Relaxed structures from a DFT study of the reaction SiH2* → SiH* + H* (decomposition of an adsorbed fragment; the group's H moves to a surface Ge atom that is bonded to its site) bridging neighbouring atoms of two dimers in one row (Ge and Ge) on otherwise clean Si(001)-2×1, with its top layer of Ge

They can include metastable forms and reference structures, such as a clean host or a free molecule. Learned potentials proposed many of the starting structures, and made any amorphous part.

A slab (Ge16H34Si97), relaxed in r2SCAN+rVV10 with the first 64 atoms held:
147
Lattice="15.3748 0 0 0 15.3748 0 0 0 25" pbc="T T F"
H 1.922 0.789 6
H 5.766 0.789 6
H 9.609 0.789 6
H 13.453 0.789 6
H 1.922 3.055 6
H 5.766 3.055 6
H 9.609 3.055 6
H 13.453 3.055 6
H 1.922 4.633 6
H 5.766 4.633 6
H 9.609 4.633 6
H 13.453 4.633 6
H 1.922 6.899 6
H 5.766 6.899 6
H 9.609 6.899 6
H 13.453 6.899 6
H 1.922 8.476 6
H 5.766 8.476 6
H 9.609 8.476 6
H 13.453 8.476 6
H 1.922 10.742 6
H 5.766 10.742 6
H 9.609 10.742 6
H 13.453 10.742 6
H 1.922 12.32 6
H 5.766 12.32 6
H 9.609 12.32 6
H 13.453 12.32 6
H 1.922 14.586 6
H 5.766 14.586 6
H 9.609 14.586 6
H 13.453 14.586 6
Si 1.922 1.922 6.968
Si 5.766 1.922 6.968
Si 9.609 1.922 6.968
Si 13.453 1.922 6.968
Si 1.922 5.766 6.968
Si 5.766 5.766 6.968
Si 9.609 5.766 6.968
Si 13.453 5.766 6.968
Si 1.922 9.609 6.968
Si 5.766 9.609 6.968
Si 9.609 9.609 6.968
Si 13.453 9.609 6.968
Si 1.922 13.453 6.968
Si 5.766 13.453 6.968
Si 9.609 13.453 6.968
Si 13.453 13.453 6.968
Si 0 1.922 8.327
Si 3.844 1.922 8.327
Si 7.687 1.922 8.327
Si 11.531 1.922 8.327
Si 0 5.766 8.327
Si 3.844 5.766 8.327
Si 7.687 5.766 8.327
Si 11.531 5.766 8.327
Si 0 9.609 8.327
Si 3.844 9.609 8.327
Si 7.687 9.609 8.327
Si 11.531 9.609 8.327
Si 0 13.453 8.327
Si 3.844 13.453 8.327
Si 7.687 13.453 8.327
Si 11.531 13.453 8.327
Si 3.865 -0.001 9.691
Si 7.641 -0.001 9.69
Si 15.328 0.002 9.681
Si 3.894 3.846 9.689
Si 7.678 3.843 9.689
Si 11.568 3.847 9.698
Si 15.351 3.844 9.689
Si 3.85 7.682 9.677
Si 7.649 7.688 9.679
Si 11.559 7.682 9.677
Si 15.328 7.685 9.68
Si 3.881 11.538 9.672
Si 7.676 11.531 9.679
Si 11.58 11.535 9.682
Si 15.357 11.532 9.683
Si 11.539 15.372 9.688
Si 1.901 0.004 10.964
Si 1.94 3.846 10.963
Si 9.619 3.853 10.998
Si 1.899 7.687 10.965
Si 9.601 7.663 10.954
Si 1.941 11.535 10.962
Si 9.631 11.522 10.964
Si 9.584 15.361 10.983
Si 5.752 0.002 11.136
Si 13.432 0.009 11.111
Si 5.796 3.846 11.125
Si 13.467 3.853 11.133
Si 5.74 7.674 11.091
Si 13.442 7.676 11.117
Si 13.473 11.526 11.119
Si 5.776 11.553 11.089
Si 1.92 1.925 12.301
Si 9.608 1.911 12.316
Si 1.913 5.765 12.304
Si 9.64 5.781 12.338
Si 1.937 9.614 12.297
Si 9.746 9.582 12.258
Si 9.569 13.429 12.314
Si 1.918 13.456 12.299
Si 5.72 9.613 12.433
Si 5.771 1.93 12.53
Si 13.449 1.921 12.519
Si 5.753 5.777 12.522
Si 13.415 5.768 12.539
Si 13.471 9.602 12.506
Si 5.766 13.447 12.533
Si 13.468 13.46 12.496
Si 7.793 9.629 13.53
Si 11.458 13.419 13.747
Si 0.072 1.797 13.794
Si 7.768 1.811 13.813
Si 3.768 2.058 13.797
Si 11.46 2.059 13.813
Si 3.76 5.636 13.796
Si 7.746 5.846 13.822
Si 11.429 5.8 13.842
Si 0.057 5.899 13.788
Si 0.087 9.477 13.783
Si 11.5 9.466 13.794
Si 3.783 9.742 13.794
Si 3.763 13.326 13.792
Si 0.074 13.585 13.796
Si 7.757 13.557 13.836
Ge 2.909 0.005 14.604
Ge 10.546 0.042 14.638
Ge 0.924 3.853 14.603
Ge 2.912 7.691 14.602
Ge 0.935 11.529 14.598
Ge 8.706 3.833 14.658
Ge 8.678 7.762 14.967
Ge 8.427 11.518 14.953
Ge 10.914 11.452 14.983
Ge 0.528 0.005 15.408
Ge 8.169 0.005 15.431
Ge 3.308 3.846 15.413
Ge 11.078 3.902 15.372
Ge 0.529 7.69 15.404
Ge 11.172 7.671 15.404
Ge 3.321 11.535 15.407
H 6.015 9.561 15.845
Si 7.512 9.576 16.017
H 11.387 11.516 16.442
